Relaxed surfaces of Bi2O3 (P-3m1)

Miller indices refer to the conventional cell with roughly a = 3.9 Å, c = 6.1 Å. A slab's termination, or an adsorbate's site, needn't be the most stable one. Unless it was free, the lattice is the bulk crystal's, which may come from another functional.

A (01-11) slab (10 Bi and 15 O atoms), relaxed in r2SCAN with the first 7 atoms held:
25
Lattice="3.8612 0 0 -1.9306 6.8109 0 0 0 27.8475" pbc="T T F"
O 1.931 4.643 11.878
O 0 0.282 13.056
Bi 1.931 1.473 13.664
O 0 3.284 13.924
Bi 1.931 5.094 14.183
O 0 6.285 14.791
O 1.931 1.924 15.969
O 1.931 4.044 7.287
Bi 0 5.045 7.768
Bi 1.931 1.944 8.201
O 0 0.203 8.365
O 0 3.083 8.839
O 0 5.453 10.004
O 1.931 1.663 10.38
Bi 0 0.003 10.501
Bi 0 3.595 11.197
Bi 0 2.972 16.651
Bi 0 6.564 17.346
O 1.931 4.904 17.467
O 0 1.115 17.843
O 0 3.484 19.008
O 0 6.364 19.482
Bi 1.931 4.623 19.646
Bi 0 1.522 20.079
O 1.931 2.523 20.56

A (10-11) slab (10 Bi and 15 O atoms), relaxed in r2SCAN with the first 7 atoms held:
25
Lattice="3.8612 0 0 1.9306 6.8109 0 0 0 28.5733" pbc="T T F"
Bi 1.931 1.17 12.604
Bi 3.861 4.243 13.056
O 3.861 6.242 14.183
O 3.861 1.886 14.287
O 1.931 4.34 14.39
Bi 1.931 6.339 15.517
Bi 1.931 2.601 15.969
Bi 1.931 0.391 7.428
O 3.861 0.688 8.356
O 1.931 2.312 8.448
O 3.861 5.542 8.698
Bi 3.861 2.68 9.541
Bi 1.931 5.745 10.209
O 3.861 1.185 11.17
O 1.931 3.702 11.339
O 3.861 6.029 11.588
O 1.931 4.553 16.985
O 1.931 0.069 17.234
O 3.861 2.586 17.403
Bi 3.861 4.837 18.364
Bi 3.861 1.091 19.032
O 1.931 5.04 19.875
O 1.931 1.459 20.126
O 3.861 3.083 20.217
Bi 1.931 3.381 21.145

A (01-12) slab (12 Bi and 18 O atoms), relaxed in r2SCAN with the first 10 atoms held:
30
Lattice="3.8612 0 0 0 8.9406 0 0 0 26.2455" pbc="T T F"
Bi 1.931 6.799 11.668
O 0 8.123 11.855
O 0 5.003 12.013
O 0 1.883 12.171
Bi 1.931 3.207 12.358
Bi 0 0.359 13.888
O 1.931 1.684 14.075
O 1.931 7.504 14.232
O 1.931 4.384 14.39
Bi 0 5.708 14.577
Bi 1.931 1.842 7.167
O 0 3.135 7.299
O 0 0.283 7.73
O 0 6.016 7.784
Bi 1.931 7.118 7.863
O 1.931 2.121 9.243
Bi 0 4.348 9.151
O 1.931 5.502 9.445
O 1.931 8.161 9.778
Bi 0 0.675 9.928
Bi 1.931 2.892 16.317
O 0 4.346 16.467
O 0 7.005 16.8
O 0 1.445 17.003
Bi 1.931 8.159 17.094
Bi 0 5.389 18.382
O 1.931 3.283 18.516
O 1.931 6.491 18.461
O 1.931 0.431 18.946
Bi 0 1.724 19.079

A (11-22) slab (14 Bi and 21 O atoms), relaxed in r2SCAN with the first 13 atoms held:
35
Lattice="6.6878 0 0 0 7.0792 0 0 0 25.8238" pbc="T T F"
O 4.459 6.808 10.869
O 3.344 3.92 11.294
O 2.229 1.033 11.718
Bi 4.459 1.652 12.121
Bi 5.573 5.135 12.084
O 1.115 5.755 12.488
O 0 2.867 12.912
O 5.573 7.059 13.336
Bi 1.115 0.599 13.739
Bi 2.229 4.082 13.703
O 4.459 4.702 14.106
O 3.344 1.814 14.53
O 2.229 6.006 14.954
Bi 2.376 1.412 7.443
O 4.522 2.012 7.586
O 3.269 6.814 8.34
O 2.349 3.166 8.65
Bi 5.372 0.304 8.808
Bi 4.457 3.781 9.028
O 1.01 0.929 9.162
O 6.53 4.713 9.915
O 5.329 2.103 10.068
Bi 2.16 6.37 10.415
Bi 1.127 2.897 10.504
Bi 5.561 2.838 15.32
Bi 4.528 6.444 15.409
O 1.358 3.631 15.756
O 0.157 1.021 15.909
O 5.678 4.805 16.662
Bi 2.231 1.954 16.795
Bi 1.316 5.43 17.016
O 4.339 2.569 17.174
O 3.419 6 17.484
O 2.166 3.722 18.238
Bi 4.312 4.322 18.381
